Relaxed point defects in Sn4B2O11 (P2/c)

Each is one defect in a periodic cell, named by the atoms that it adds and removes. Nearby atoms may have rearranged, and its site needn't be the most stable one. Unless it was free, the lattice is the bulk crystal's, which may come from another functional.

B in place of one Sn atom (B13O66Sn23, charge -1), loosely relaxed in r2SCAN:
102
Lattice="9.0318 3.222 0.0006 0 9.666 0 -0.4896 -3.222 13.3819" pbc="T T T"
O 7.358 4.822 0.263
O 7.506 8.024 0.313
O 7.524 11.301 0.312
B 0.763 1.624 1.011
O 5.255 6.293 1.316
O 5.396 9.52 1.347
O 5.327 3.022 1.414
O 0.357 0.36 1.519
O 0.343 2.879 1.509
O 3.046 3.471 1.501
Sn 7.268 3.238 1.611
Sn 7.234 6.423 1.587
Sn 7.343 9.676 1.607
Sn 1.609 4.779 1.734
O 0.369 6.457 1.701
O 2.921 6.492 1.736
Sn 1.623 8.174 1.746
O 3.072 9.484 1.654
B 4.272 3.526 2.073
B 4.258 6.686 2.103
B 4.307 9.83 2.086
O 7.239 4.852 2.927
O 7.391 8.012 2.909
O 7.438 11.311 2.921
O 4.466 7.314 3.331
O 4.448 10.491 3.319
O 4.375 4.11 3.351
O 1.487 4.794 3.768
O 1.498 8.076 3.775
O 1.538 1.594 3.861
B 4.562 3.452 4.546
B 4.568 6.663 4.545
B 4.577 9.861 4.526
O 5.925 3.244 4.922
O 5.943 9.683 4.941
Sn 7.289 1.628 4.964
Sn 7.302 4.837 4.968
O 5.902 6.47 4.989
Sn 7.286 8.053 4.965
O 8.533 9.664 5.028
Sn 1.619 0.042 5.089
Sn 1.607 3.149 5.079
O 8.528 3.221 5.069
Sn 1.571 6.431 5.083
O 8.518 6.448 5.062
O 3.552 6.255 5.292
O 3.611 9.435 5.327
O 3.604 3.074 5.375
O 1.406 4.803 6.387
O 1.413 8.045 6.396
O 1.421 1.59 6.494
O 7.127 1.62 7.003
O 7.13 4.848 7.011
O 7.137 8.071 7.008
O 4.958 0.172 8.084
O 4.963 3.407 8.09
O 4.964 6.621 8.085
Sn 6.951 3.232 8.285
Sn 6.954 6.455 8.297
Sn 6.949 9.672 8.286
O -0.007 -0.019 8.45
O -0.005 3.226 8.437
Sn 1.262 4.819 8.414
O 0.005 6.443 8.413
Sn 1.261 8.046 8.429
O 2.628 -0.05 8.485
Sn 1.253 1.599 8.464
O 2.629 3.208 8.487
O 2.63 6.418 8.467
B 3.975 -0.252 8.857
B 3.972 2.997 8.862
B 3.976 6.221 8.867
O 6.95 1.613 9.607
O 6.966 4.838 9.626
O 6.966 8.066 9.625
O 4.132 2.335 10.076
O 4.131 5.582 10.09
O 4.14 8.749 10.068
O 1.276 -1.605 10.517
O 1.273 1.618 10.49
O 1.272 4.847 10.47
B 4.266 -0.25 11.277
B 4.264 3.008 11.284
B 4.275 6.24 11.305
Sn 6.958 1.605 11.631
O 8.243 6.448 11.648
O 5.609 -0.037 11.679
O 5.609 3.217 11.679
O 8.241 3.206 11.655
Sn 6.999 4.827 11.665
O 5.622 6.425 11.71
Sn 7.003 8.057 11.667
O 8.245 9.687 11.653
Sn 1.284 0.018 11.829
Sn 1.28 3.247 11.802
Sn 1.293 6.446 11.809
O 3.266 0.17 12.032
O 3.264 3.42 12.043
O 3.273 6.667 12.058
O 1.039 1.64 13.068
O 1.065 4.864 13.086
O 0.991 -1.601 13.187

Sn in place of one O atom (B12O65Sn25, charge +2), loosely relaxed in r2SCAN:
102
Lattice="9.0318 3.222 0.0006 0 9.666 0 -0.4896 -3.222 13.3819" pbc="T T T"
O 7.416 4.829 0.325
O 7.432 8.031 0.321
O 7.403 11.264 0.304
O 5.214 3.03 1.283
O 5.22 9.457 1.251
O 5.216 6.264 1.368
Sn 7.197 3.218 1.574
Sn 7.195 6.44 1.611
Sn 7.197 9.655 1.57
O 0.243 0.027 1.728
Sn 1.495 1.637 1.692
O 2.865 3.272 1.712
Sn 1.495 4.873 1.66
O 0.239 6.465 1.701
O 2.867 6.5 1.735
Sn 1.488 8.083 1.71
O 2.862 9.712 1.65
O 0.251 3.241 1.759
B 4.224 3.479 2.028
B 4.218 9.884 1.993
B 4.217 6.696 2.117
O 7.216 4.819 2.938
O 7.221 8.069 2.938
O 7.211 11.282 2.905
O 4.398 0.854 3.226
O 4.421 4.176 3.23
O 4.377 7.368 3.336
O 1.484 4.909 3.712
O 1.514 1.624 3.812
O 1.468 8.097 3.778
B 4.506 3.543 4.427
B 4.542 9.812 4.378
B 4.526 6.697 4.539
Sn 7.298 1.618 4.905
Sn 1.47 3.328 4.947
O 5.855 9.706 4.912
O 5.79 3.248 4.953
Sn 7.178 4.849 4.964
O 8.475 6.426 5.038
O 5.868 6.495 4.961
Sn 7.246 8.076 4.97
O 8.504 9.679 5.039
Sn 1.514 0.002 5.133
O 8.462 3.255 5.068
Sn 1.571 6.476 5.079
O 3.462 3.186 5.192
O 3.548 9.41 5.192
O 3.544 6.25 5.302
O 1.369 4.814 6.356
O 1.4 8.04 6.41
Sn 4.436 1.605 6.756
O 6.887 1.616 6.969
O 7.11 4.818 7.001
O 7.11 8.092 6.998
O 4.978 6.626 8.077
O 5.005 3.352 8.166
O 5.051 0.08 8.276
Sn 1.264 1.576 8.251
O 0.007 3.212 8.316
O 0.049 6.44 8.345
Sn 6.956 6.447 8.285
O 0.037 -0.081 8.352
Sn 7.048 3.244 8.364
O 2.688 3.259 8.448
Sn 1.27 4.803 8.409
O 2.657 6.368 8.413
Sn 1.334 8.005 8.446
Sn 7.072 9.639 8.367
O 2.742 -0.153 8.454
B 3.994 6.18 8.84
B 4.008 -0.394 8.988
B 3.963 3.103 9.009
O 7.008 1.607 9.619
O 7.004 4.841 9.62
O 7.038 8.03 9.625
O 4.146 5.513 10.047
O 4.102 2.423 10.17
O 4.131 8.632 10.182
O 1.307 1.605 10.351
O 1.286 4.837 10.442
O 1.295 -1.632 10.459
B 4.301 6.192 11.266
B 4.304 -0.269 11.351
B 4.292 3.028 11.412
O 8.269 3.216 11.628
Sn 1.321 0.016 11.725
O 5.654 -0.036 11.674
Sn 7.024 1.598 11.686
Sn 1.323 3.224 11.74
O 5.65 3.195 11.749
Sn 7.023 4.822 11.677
O 5.65 6.4 11.651
O 8.277 6.428 11.664
Sn 7.03 8.03 11.67
O 8.267 9.66 11.653
Sn 1.323 6.445 11.803
O 3.299 0.22 12.047
O 3.305 6.605 12.028
O 3.286 3.432 12.16
O 1.105 1.623 13.024
O 1.108 -1.572 13.053
O 1.086 4.84 13.063

Sn in place of one O atom (B12O65Sn25, charge +4), loosely relaxed in r2SCAN:
102
Lattice="9.0318 3.222 0.0006 0 9.666 0 -0.4896 -3.222 13.3819" pbc="T T T"
O 7.407 4.821 0.32
O 7.442 8.015 0.297
O 7.459 11.283 0.324
B 4.086 9.624 0.588
O 5.249 9.514 1.228
O 5.195 2.984 1.358
O 5.213 6.309 1.428
O 2.938 9.663 1.431
Sn 7.302 9.641 1.526
Sn 7.17 3.218 1.612
Sn 7.199 6.436 1.618
Sn 1.436 1.64 1.685
O 2.872 3.224 1.72
O 0.242 3.252 1.75
Sn 1.565 4.839 1.727
O 0.293 6.43 1.735
Sn 1.469 8.063 1.721
O 0.241 0 1.765
O 2.885 6.532 1.787
B 4.213 3.438 2.126
B 4.223 6.773 2.157
O 7.211 4.823 2.926
O 7.158 8.123 2.915
O 7.057 11.185 2.948
O 4.377 4.086 3.342
O 4.391 7.549 3.343
Sn 4.376 10.104 3.338
O 1.72 1.507 3.735
O 1.554 4.825 3.768
O 1.612 8.122 3.776
B 4.567 6.786 4.534
B 4.54 3.445 4.563
O 8.546 6.411 4.924
O 5.906 6.546 4.905
O 8.525 9.697 4.941
Sn 7.273 1.63 5.001
O 5.88 3.246 4.976
O 8.468 3.242 4.955
Sn 7.209 4.861 4.965
Sn 7.368 8.051 4.961
Sn 1.586 3.205 5.081
Sn 1.591 6.438 5.074
Sn 1.451 -0.019 5.165
O 5.827 9.663 5.246
O 3.56 2.971 5.32
O 3.58 6.325 5.274
O 3.517 9.508 5.453
B 4.683 9.62 6.089
O 1.332 1.607 6.384
O 1.36 4.822 6.363
O 1.325 8.018 6.391
O 7.138 1.607 7.022
O 7.122 4.86 7.001
O 7.145 8.057 7.001
O 4.865 9.676 7.477
O 4.94 3.35 8.001
O 4.962 6.623 8.222
O 2.598 -0.011 8.322
Sn 6.916 3.231 8.297
O 2.617 6.442 8.346
Sn 6.948 6.45 8.311
Sn 7.024 9.651 8.319
O -0.023 -0.016 8.443
Sn 1.189 1.621 8.424
O -0.017 3.241 8.425
O 2.604 3.185 8.382
Sn 1.282 4.818 8.397
O 0.015 6.419 8.436
Sn 1.217 8.032 8.418
B 3.936 -0.108 8.541
B 3.945 3.041 8.817
B 3.889 6.413 8.949
O 6.868 1.578 9.594
O 6.904 4.837 9.63
O 6.975 8.063 9.626
O 4.528 -0.325 9.72
O 4.1 2.508 10.08
O 3.786 6.191 10.329
O 1.431 -1.647 10.455
O 1.314 1.617 10.456
O 1.344 4.841 10.462
B 4.41 -0.089 11.094
B 4.31 3.093 11.311
B 4.354 6.357 11.529
O 8.302 3.181 11.617
O 8.269 9.697 11.63
O 5.678 -0.034 11.709
Sn 6.987 1.611 11.664
O 5.664 3.229 11.703
Sn 7.087 4.804 11.653
O 8.301 6.437 11.668
Sn 7.08 8.064 11.667
Sn 1.343 0.009 11.757
O 3.331 0.002 11.834
Sn 1.362 3.223 11.788
Sn 1.262 6.439 11.755
O 5.688 6.439 11.768
O 3.332 3.507 12.107
O 3.409 6.459 12.582
O 1.154 -1.603 13.047
O 1.193 1.608 13.077
O 1.085 4.852 13.063

Sn in place of one O atom (B12O65Sn25, charge +6), loosely relaxed in r2SCAN:
102
Lattice="9.0318 3.222 0.0006 0 9.666 0 -0.4896 -3.222 13.3819" pbc="T T T"
O 7.475 8.095 0.289
O 7.4 11.25 0.289
O 7.394 4.852 0.446
O 5.194 9.353 1.081
O 5.137 3.021 1.268
Sn 7.119 3.161 1.497
Sn 7.129 6.569 1.504
Sn 7.145 9.674 1.549
O 2.759 3.251 1.571
O 5.207 6.124 1.595
O 2.815 9.699 1.57
Sn 1.422 1.636 1.674
Sn 1.44 4.879 1.696
Sn 1.455 8.096 1.714
O 0.202 6.487 1.818
O 2.858 6.522 1.789
B 4.192 9.756 1.837
O 0.145 0.047 1.883
O 0.133 3.225 1.888
B 4.076 3.273 2.013
B 4.177 6.688 2.242
O 7.139 8.109 2.931
O 7.136 11.278 2.902
O 4.463 10.295 3.097
O 4.156 3.491 3.413
O 6.467 4.241 3.42
O 4.339 7.385 3.454
O 1.672 1.666 3.771
O 1.643 4.861 3.756
O 1.576 8.144 3.82
B 5.374 3.517 3.942
B 4.702 9.942 4.326
B 4.602 6.669 4.615
Sn 7.596 1.626 4.834
O 8.511 6.449 4.922
O 5.961 9.799 4.95
Sn 1.485 3.283 5.003
O 5.957 6.508 4.976
Sn 7.293 8.102 4.952
O 8.652 9.639 5.031
Sn 1.631 0.083 5.098
O 5.693 2.866 5.132
O 8.569 3.341 5.09
Sn 1.724 6.465 5.111
Sn 7.291 4.916 5.161
O 3.732 0.43 5.34
O 3.664 6.152 5.392
O 1.658 1.732 6.391
O 1.504 4.785 6.366
O 1.576 8.135 6.373
Sn 4.908 1.537 6.582
O 6.98 1.602 6.925
O 7.142 8.106 6.976
O 7.007 4.793 7.078
O 4.906 3.055 7.904
O 4.971 6.684 8.047
O 5.032 0.171 8.054
O 0.066 -0.001 8.242
O 0.089 6.508 8.247
O -0.023 3.242 8.289
Sn 6.923 6.479 8.324
O 2.706 0.078 8.396
Sn 7.073 3.231 8.416
Sn 1.275 4.848 8.422
O 2.654 6.426 8.39
Sn 1.383 8.075 8.426
Sn 7.132 9.628 8.373
Sn 1.223 1.657 8.455
O 2.631 3.232 8.502
B 3.99 6.233 8.819
B 3.976 -0.19 8.886
B 3.921 3.012 8.92
O 6.982 1.601 9.602
O 6.909 4.824 9.607
O 7.004 8.07 9.613
O 4.137 5.544 10.008
O 4.199 -0.794 10.06
O 4.283 2.53 10.107
O 1.286 -1.558 10.433
O 1.238 4.866 10.44
O 1.286 1.641 10.456
B 4.272 6.228 11.23
B 4.292 -0.171 11.327
B 4.293 3.072 11.406
O 8.228 3.236 11.614
Sn 6.997 4.854 11.649
O 5.625 6.432 11.617
O 8.239 6.455 11.602
O 5.637 0.006 11.734
Sn 7.003 1.622 11.722
Sn 7.001 8.054 11.653
O 8.228 9.693 11.654
Sn 1.292 0.038 11.798
Sn 1.272 3.27 11.798
Sn 1.294 6.477 11.776
O 5.63 3.205 11.865
O 3.269 0.238 12.038
O 3.272 6.675 11.967
O 3.248 3.436 12.104
O 0.999 -1.575 13.047
O 1.023 1.659 13.073
O 1.016 4.88 13.075

Sn in place of one O atom (B12O65Sn25, charge -2), loosely relaxed in r2SCAN:
102
Lattice="9.0318 3.222 0.0006 0 9.666 0 -0.4896 -3.222 13.3819" pbc="T T T"
O 7.389 4.842 0.289
O 7.402 8.061 0.286
O 7.383 11.279 0.283
O 5.206 9.458 1.177
O 5.205 3.023 1.266
O 5.187 6.253 1.278
O 0.214 -0.002 1.63
Sn 7.183 3.236 1.568
Sn 7.167 6.463 1.573
O 2.864 9.659 1.605
Sn 7.172 9.68 1.562
Sn 1.467 1.634 1.696
O 0.205 3.256 1.653
O 2.877 3.291 1.658
O 0.214 6.459 1.722
O 2.848 6.467 1.692
Sn 1.473 8.072 1.742
Sn 1.47 4.847 1.765
B 4.214 3.472 2.024
B 4.205 9.817 1.965
B 4.196 6.63 2.073
O 7.181 4.851 2.881
O 7.123 8.088 2.886
O 7.192 11.305 2.886
O 4.442 4.134 3.233
O 4.439 10.39 3.207
O 4.377 7.248 3.291
O 1.477 1.587 3.639
O 1.504 4.8 3.795
O 1.489 8.07 3.774
B 4.599 3.42 4.403
B 4.662 9.702 4.365
B 4.489 6.66 4.545
Sn 7.322 1.674 4.932
O 5.9 3.3 4.914
Sn 7.205 4.898 4.929
O 8.38 6.499 4.858
Sn 7.219 8.105 4.949
O 8.485 9.688 4.901
O 5.957 9.775 4.905
O 3.619 2.825 5.048
O 8.472 3.299 4.998
O 5.814 6.522 5.002
Sn 1.577 0.034 5.139
Sn 1.531 6.426 5.083
O 3.779 9.062 5.116
Sn 1.454 3.149 5.247
O 3.507 6.174 5.279
O 1.259 7.94 6.405
O 1.239 4.984 6.46
Sn 3.684 1.211 6.737
O 7.045 1.62 6.98
O 7.172 4.893 6.986
O 7.114 8.115 6.995
O 5.003 3.47 8.048
O 4.932 6.652 8.096
O 5.064 -0.009 8.287
Sn 1.21 1.689 8.329
Sn 6.972 3.257 8.288
Sn 6.923 6.485 8.289
Sn 7.036 9.691 8.332
O 2.865 -0.481 8.416
O -0.044 -0.047 8.445
Sn 1.237 8.047 8.421
O -0.068 3.32 8.5
Sn 1.232 4.879 8.456
O 2.617 6.425 8.513
O -0.014 6.479 8.549
O 2.73 3.566 8.615
B 4.008 3.216 8.922
B 3.946 6.215 8.878
B 4.081 9.072 8.998
O 6.938 1.643 9.629
O 6.95 4.864 9.616
O 6.968 8.072 9.639
O 4.213 2.457 10.066
O 4.154 5.574 10.093
O 4.206 8.553 10.264
O 1.278 -1.578 10.493
O 1.287 1.657 10.47
O 1.231 4.886 10.514
B 4.3 3.051 11.31
B 4.289 6.247 11.301
B 4.317 -0.262 11.366
Sn 7.006 4.856 11.65
O 5.648 0.005 11.719
Sn 7.007 1.636 11.656
O 5.637 3.233 11.742
O 8.254 3.249 11.659
O 5.634 6.444 11.694
O 8.259 6.458 11.682
Sn 7.024 8.065 11.653
O 8.254 9.698 11.688
Sn 1.306 0.059 11.773
Sn 1.312 3.256 11.791
Sn 1.306 6.473 11.814
O 3.297 0.252 12.019
O 3.29 3.439 12.064
O 3.286 6.627 12.074
O 1.112 -1.553 13.07
O 1.1 1.653 13.097
O 1.082 4.854 13.096

Sn in place of one O atom (B12O65Sn25, charge +3, atomic moments summing to 0.8 μB), loosely relaxed in r2SCAN:
102
Lattice="9.0318 3.222 0.0006 0 9.666 0 -0.4896 -3.222 13.3819" pbc="T T T"
O 7.429 4.832 0.323
O 7.449 8.019 0.319
O 7.414 11.262 0.299
O 5.233 9.443 1.226
O 5.221 3.029 1.31
O 5.221 6.256 1.409
Sn 7.203 3.222 1.56
Sn 7.202 6.435 1.616
Sn 7.206 9.646 1.555
O 2.869 9.705 1.613
Sn 1.498 1.631 1.689
O 2.868 3.264 1.696
Sn 1.5 4.866 1.684
O 0.249 6.464 1.743
Sn 1.498 8.08 1.713
O 0.249 0.019 1.763
O 0.256 3.234 1.785
O 2.874 6.501 1.757
B 4.218 3.458 2.044
B 4.224 9.86 1.958
B 4.221 6.704 2.145
O 7.217 4.806 2.945
O 7.233 8.071 2.938
O 7.221 11.277 2.885
O 4.387 10.477 3.206
O 4.38 4.121 3.28
O 4.373 7.388 3.365
O 1.557 1.622 3.813
O 1.536 4.869 3.75
O 1.542 8.108 3.797
B 4.597 9.848 4.376
B 4.546 3.482 4.452
B 4.551 6.691 4.551
Sn 7.374 1.615 4.868
O 5.896 6.491 4.95
O 5.902 9.728 4.892
O 5.83 3.199 4.953
Sn 1.493 3.289 5.005
Sn 7.198 4.847 4.962
Sn 7.279 8.068 4.961
Sn 1.549 0.007 5.129
O 8.497 3.261 5.098
O 8.495 6.417 5.067
Sn 1.614 6.462 5.092
O 8.55 9.67 5.055
O 3.538 3.063 5.273
O 3.582 6.231 5.326
O 3.631 9.628 5.322
O 1.408 4.808 6.379
O 1.457 8.05 6.409
Sn 4.542 1.62 6.718
O 6.792 1.613 6.921
O 7.053 4.811 6.995
O 7.083 8.101 6.985
O 4.955 3.245 8.099
O 4.944 6.649 8.065
O 5 0.137 8.194
O 0.018 -0.07 8.294
Sn 1.231 1.593 8.314
O -0.026 3.217 8.302
O 0.029 6.457 8.308
Sn 6.92 6.451 8.272
O 2.696 -0.092 8.439
Sn 7.03 3.248 8.356
Sn 1.241 4.811 8.424
O 2.629 6.379 8.429
Sn 1.321 8.016 8.443
Sn 7.055 9.632 8.361
O 2.651 3.245 8.454
B 3.971 6.189 8.836
B 3.963 -0.33 8.952
B 3.919 3.07 9
O 6.976 1.608 9.594
O 6.955 4.837 9.607
O 6.997 8.036 9.612
O 4.143 5.499 10.028
O 4.136 8.703 10.131
O 4.102 2.429 10.166
O 1.286 1.614 10.379
O 1.265 4.836 10.446
O 1.281 -1.615 10.451
B 4.29 6.186 11.248
B 4.293 -0.244 11.337
B 4.279 3.032 11.418
O 8.254 3.216 11.595
O 5.636 6.397 11.639
O 8.257 6.429 11.644
O 8.255 9.664 11.62
Sn 1.304 0.02 11.747
O 5.642 -0.03 11.677
Sn 7.016 1.599 11.682
Sn 7.011 4.819 11.676
Sn 7.017 8.035 11.665
Sn 1.303 3.231 11.766
O 5.637 3.19 11.754
Sn 1.307 6.448 11.8
O 3.284 0.216 12.043
O 3.29 6.621 11.992
O 3.27 3.436 12.159
O 1.085 1.626 13.043
O 1.083 -1.575 13.05
O 1.062 4.846 13.066

Sn in place of one O atom (B12O65Sn25, charge +1, atomic moments summing to 0.9 μB), loosely relaxed in r2SCAN:
102
Lattice="9.0318 3.222 0.0006 0 9.666 0 -0.4896 -3.222 13.3819" pbc="T T T"
O 7.414 4.828 0.319
O 7.425 8.04 0.316
O 7.397 11.263 0.302
O 5.219 3.032 1.287
O 5.223 9.453 1.253
O 5.212 6.26 1.36
Sn 7.198 3.219 1.578
Sn 7.192 6.441 1.601
O 2.87 9.702 1.632
Sn 7.195 9.658 1.575
O 0.238 0.023 1.703
Sn 1.492 1.641 1.661
O 0.241 3.249 1.711
O 2.874 3.292 1.669
Sn 1.488 4.872 1.663
O 0.238 6.469 1.707
O 2.867 6.497 1.732
Sn 1.486 8.087 1.717
B 4.221 3.484 2.02
B 4.217 9.872 1.993
B 4.215 6.688 2.113
O 7.207 4.825 2.93
O 7.217 8.061 2.931
O 7.205 11.279 2.903
O 4.402 4.162 3.235
O 4.397 10.497 3.232
O 4.378 7.353 3.332
O 1.535 1.641 3.705
O 1.482 4.875 3.722
O 1.479 8.098 3.778
B 4.499 3.534 4.436
B 4.557 9.79 4.385
B 4.517 6.686 4.539
Sn 7.281 1.613 4.912
O 5.874 9.694 4.903
O 5.782 3.246 4.952
O 8.439 3.243 5.043
Sn 1.46 3.264 4.959
Sn 7.168 4.837 4.957
O 8.458 6.416 5.026
O 5.857 6.489 4.965
Sn 7.247 8.066 4.964
O 8.499 9.669 5.023
Sn 1.526 0.033 5.124
Sn 1.56 6.46 5.08
O 3.463 3.18 5.211
O 3.583 9.371 5.203
O 3.534 6.234 5.295
O 1.349 4.797 6.352
O 1.369 8.019 6.391
Sn 4.31 1.567 6.802
O 6.881 1.601 6.975
O 7.119 4.83 6.998
O 7.102 8.093 6.992
O 5.025 3.354 8.142
O 4.97 6.628 8.08
O 5.061 0.064 8.3
Sn 1.286 1.613 8.281
Sn 7.05 3.242 8.349
O 0.043 6.446 8.349
Sn 6.954 6.454 8.292
O 2.792 -0.273 8.439
O 0.033 -0.075 8.361
O -0.014 3.245 8.36
Sn 1.261 4.816 8.414
O 2.648 6.377 8.417
Sn 1.323 8.013 8.427
Sn 7.068 9.641 8.363
O 2.732 3.42 8.525
B 3.98 6.186 8.842
B 4.032 -0.475 8.995
B 3.995 3.182 9.024
O 7.008 1.61 9.623
O 6.991 4.842 9.622
O 7.024 8.04 9.63
O 4.143 5.526 10.053
O 4.147 2.454 10.163
O 4.17 8.587 10.21
O 1.321 1.625 10.377
O 1.291 -1.627 10.456
O 1.264 4.858 10.458
B 4.301 6.203 11.271
B 4.318 -0.277 11.354
B 4.302 3.04 11.415
O 8.275 3.224 11.632
Sn 1.329 0.03 11.721
O 5.661 -0.026 11.685
Sn 7.03 1.607 11.68
Sn 1.331 3.236 11.749
Sn 7.03 4.828 11.674
O 5.65 6.406 11.655
O 8.279 6.435 11.666
Sn 7.036 8.038 11.668
O 8.27 9.669 11.665
O 5.656 3.204 11.773
Sn 1.326 6.45 11.801
O 3.307 0.224 12.031
O 3.306 6.605 12.04
O 3.292 3.44 12.159
O 1.118 -1.562 13.038
O 1.109 1.633 13.03
O 1.087 4.843 13.071

Sn in place of one O atom (B12O65Sn25, charge +5, atomic moments summing to 0.8 μB), loosely relaxed in r2SCAN:
102
Lattice="9.0318 3.222 0.0006 0 9.666 0 -0.4896 -3.222 13.3819" pbc="T T T"
O 7.394 4.819 0.326
O 7.418 8.029 0.309
O 7.461 11.281 0.333
B 4.09 9.651 0.633
O 5.24 9.518 1.334
O 5.171 2.944 1.353
O 5.213 6.298 1.437
Sn 7.326 9.648 1.54
O 2.968 9.666 1.519
Sn 7.139 3.219 1.612
Sn 7.203 6.437 1.613
Sn 1.416 1.648 1.696
O 2.858 3.212 1.723
Sn 1.574 4.832 1.732
Sn 1.426 8.062 1.716
O 0.223 0.006 1.777
O 0.234 3.264 1.758
O 0.295 6.419 1.758
O 2.877 6.538 1.8
B 4.199 3.41 2.125
B 4.205 6.748 2.127
O 7.196 4.827 2.922
O 7.126 8.131 2.933
O 7.018 11.177 2.953
O 4.374 4.062 3.338
O 4.395 7.565 3.346
Sn 4.365 9.704 3.344
O 1.758 1.497 3.725
O 1.56 4.824 3.772
O 1.653 8.135 3.765
B 4.547 3.424 4.558
B 4.594 6.761 4.566
O 8.461 3.239 4.933
O 8.564 6.387 4.911
O 5.924 6.552 4.898
O 8.528 9.715 4.931
Sn 7.26 1.638 4.991
O 5.884 3.243 4.973
Sn 7.204 4.854 4.961
Sn 7.431 8.04 4.967
Sn 1.613 3.2 5.082
Sn 1.593 6.437 5.07
Sn 1.421 -0.005 5.152
O 5.785 9.677 5.155
O 3.579 2.933 5.317
O 3.589 6.311 5.265
O 3.516 9.506 5.355
B 4.671 9.648 6.046
O 1.339 1.602 6.381
O 1.36 4.824 6.353
O 1.351 8.027 6.376
O 7.115 1.596 7.006
O 7.115 4.868 6.99
O 7.111 8.07 6.983
O 4.838 9.692 7.411
O 4.936 3.343 7.989
O 2.591 -0.008 8.312
Sn 6.909 3.237 8.287
Sn 6.945 6.448 8.312
O 4.958 6.62 8.268
Sn 7.025 9.658 8.324
O -0.027 -0.014 8.413
Sn 1.18 1.629 8.426
O 2.6 3.187 8.373
O -0.021 3.251 8.406
Sn 1.288 4.82 8.394
O 0.016 6.418 8.41
O 2.614 6.45 8.369
Sn 1.211 8.034 8.415
B 3.931 -0.084 8.502
B 3.943 3.051 8.814
B 3.878 6.442 8.991
O 6.887 1.591 9.591
O 6.915 4.836 9.63
O 6.99 8.066 9.62
O 4.567 -0.262 9.664
O 4.095 2.542 10.085
O 3.751 6.283 10.384
O 1.397 -1.634 10.455
O 1.307 1.623 10.458
O 1.346 4.841 10.466
B 4.426 -0.076 11.051
B 4.315 3.113 11.318
O 8.309 3.185 11.649
B 4.361 6.394 11.571
O 8.271 9.703 11.643
O 5.685 -0.032 11.684
Sn 6.988 1.622 11.666
O 5.671 3.24 11.708
Sn 7.099 4.806 11.654
Sn 1.261 6.446 11.746
O 8.308 6.443 11.691
Sn 7.088 8.067 11.667
Sn 1.348 0.012 11.764
O 3.338 -0.018 11.78
Sn 1.372 3.225 11.793
O 5.698 6.446 11.785
O 3.339 3.522 12.124
O 3.435 6.479 12.649
O 1.181 -1.614 13.065
O 1.212 1.612 13.089
O 1.111 4.872 13.079

Sn in place of one B atom (B11O66Sn25, charge +1), loosely relaxed in r2SCAN:
102
Lattice="9.0318 3.222 0.0006 0 9.666 0 -0.4896 -3.222 13.3819" pbc="T T T"
O 7.389 4.777 0.292
O 7.619 7.956 0.262
O 7.268 11.234 0.271
O 5.521 9.049 1.208
Sn 4.413 10.561 1.197
O 5.091 2.862 1.315
O 5.204 6.148 1.309
Sn 7.191 3.178 1.576
Sn 7.158 6.422 1.565
Sn 7.375 9.578 1.585
O 0.175 -0.089 1.672
O 0.212 3.25 1.708
Sn 1.524 4.823 1.73
O 2.897 6.45 1.713
O 0.334 6.455 1.656
Sn 1.565 8.064 1.744
O 2.677 9.779 1.66
Sn 1.27 1.591 1.766
O 2.832 3.177 1.778
B 4.246 6.62 2.101
B 4.131 3.397 2.187
O 7.224 4.789 2.887
O 7.336 7.993 2.912
O 7.24 11.242 2.865
O 4.467 1.238 3.257
O 4.442 4.101 3.295
O 4.438 7.265 3.299
O 1.435 1.616 3.779
O 1.54 4.826 3.76
O 1.498 8.036 3.762
B 4.538 10.039 4.322
B 4.545 3.433 4.542
B 4.541 6.665 4.54
O 5.878 9.72 4.789
Sn 7.243 1.619 4.928
Sn 7.219 8.075 4.945
O 8.506 3.218 4.972
O 5.882 3.264 4.961
Sn 7.262 4.844 4.959
O 5.881 6.464 4.97
O 8.493 6.456 5.007
O 8.504 9.666 4.982
Sn 1.572 -0.007 5.079
Sn 1.537 3.216 5.103
Sn 1.558 6.433 5.101
O 3.551 9.524 5.056
O 3.523 3.085 5.295
O 3.539 6.286 5.314
O 1.387 1.589 6.394
O 1.362 4.818 6.395
O 1.401 8.055 6.384
O 7.14 1.633 6.97
O 7.148 4.857 6.999
O 7.098 8.073 6.982
O 4.963 0.196 8.004
O 4.966 3.43 8.068
O 4.971 6.603 8.229
Sn 6.95 3.233 8.27
Sn 6.957 6.46 8.286
Sn 6.945 9.685 8.26
O 0.006 -0.008 8.436
O 2.63 -0.029 8.411
Sn 1.265 1.6 8.42
O 0.008 3.221 8.421
Sn 1.258 4.83 8.426
O -0.002 6.447 8.396
O 2.625 6.417 8.397
Sn 1.261 8.041 8.415
O 2.632 3.198 8.451
B 3.982 -0.197 8.796
B 3.982 3.005 8.837
B 3.917 6.314 8.962
O 6.974 1.613 9.596
O 6.96 4.842 9.618
O 7.015 8.077 9.604
O 4.16 8.858 10.03
O 4.157 2.368 10.063
O 3.875 5.875 10.289
O 1.41 -1.639 10.483
O 1.329 1.618 10.472
O 1.301 4.867 10.487
B 4.329 -0.188 11.248
B 4.331 3.025 11.271
B 4.348 6.37 11.467
Sn 7.027 1.601 11.631
O 8.318 3.184 11.606
Sn 7.085 4.807 11.638
Sn 7.086 8.064 11.628
O 5.673 -0.023 11.66
O 5.676 3.206 11.675
O 5.709 6.437 11.686
O 8.317 6.448 11.682
O 8.308 9.683 11.703
Sn 1.352 0.011 11.781
Sn 1.368 3.235 11.791
Sn 1.351 6.468 11.822
O 3.342 3.469 12.034
O 3.342 0.154 12.07
O 3.438 6.796 12.412
O 1.147 -1.566 13.109
O 1.185 1.617 13.087
O 1.18 4.856 13.083
